Relaxed point defects in MnHfO3 (R-3)

Each is one defect in a periodic cell, named by the atoms that it adds and removes. Nearby atoms may have rearranged, and its site needn't be the most stable one. Unless it was free, the lattice is the bulk crystal's, which may come from another functional.

One O vacancy (Hf16Mn16O47), relaxed in r2SCAN+U:
79
Lattice="5.407 9.3653 0 0 -18.7305 0 0 6.2435 -9.6413" pbc="T T T"
Mn 2.7 -4.692 -9.254
Mn 0.003 0 -9.251
Mn 0.008 -9.374 -9.242
Mn 2.707 4.693 -9.231
O 0.872 -7.608 -8.374
O 3.788 -6.323 -8.375
O 0.743 -4.804 -8.374
O 3.576 -2.921 -8.383
O 1.084 -1.633 -8.368
O 3.455 -0.122 -8.371
O 0.88 1.752 -8.372
O 3.786 3.044 -8.374
O 0.737 4.557 -8.384
O 3.6 6.465 -8.395
O 3.428 9.25 -8.387
O 1.087 -11.029 -8.346
Hf 2.695 -7.789 -7.507
Hf 0.007 -3.125 -7.508
Hf 5.392 -3.149 -7.52
Hf 2.709 1.558 -7.505
Hf 2.725 7.826 -6.975
Hf 2.708 -1.56 -6.943
Hf 0.012 3.106 -6.944
Hf 5.393 3.127 -6.937
O 1.97 -9.259 -6.08
O 1.821 -6.44 -6.078
O 4.675 -4.563 -6.086
O 1.622 -3.044 -6.078
O 4.536 -1.781 -6.07
O 1.963 0.117 -6.078
O 4.33 1.627 -6.08
O 1.836 2.935 -6.079
O 4.647 4.806 -6.08
O 4.516 7.603 -6.075
O 4.324 11.001 -6.079
Mn 2.579 4.887 -5.362
Mn 0.005 -9.38 -5.214
Mn 2.705 -4.683 -5.205
Mn 0.006 -0.004 -5.205
Mn 0.011 -12.489 -4.444
Mn 2.707 -7.808 -4.417
Mn 2.709 1.597 -4.426
Mn 5.401 6.228 -4.421
O 1.075 -14.128 -3.57
O 0.873 -10.735 -3.557
O 3.787 -9.446 -3.555
O 0.75 -7.93 -3.556
O 3.582 -6.048 -3.558
O 1.091 -4.763 -3.559
O 3.454 -3.24 -3.557
O 0.877 -1.371 -3.556
O 3.785 -0.075 -3.554
O 0.74 1.44 -3.558
O 3.443 6.125 -3.572
O 3.596 3.303 -3.541
Hf 0.001 -15.61 -2.689
Hf 2.7 -10.932 -2.691
Hf 0.006 -6.247 -2.692
Hf 2.706 -1.561 -2.69
Hf 2.713 4.669 -2.166
Hf 2.708 -4.68 -2.123
Hf 5.405 -0.003 -2.127
Hf 5.406 9.362 -2.128
O 1.967 -12.378 -1.27
O 1.825 -9.568 -1.257
O 4.669 -7.689 -1.253
O 1.628 -6.163 -1.252
O 4.531 -4.884 -1.256
O 1.963 -3.004 -1.257
O 4.323 -1.484 -1.255
O 1.825 -0.198 -1.256
O 4.677 1.678 -1.252
O 1.622 3.198 -1.264
O 4.532 4.485 -1.263
O 4.322 7.88 -1.26
Mn 0.009 -12.493 -0.396
Mn 2.703 -7.805 -0.394
Mn 2.708 1.56 -0.417
Mn 5.404 6.237 -0.4
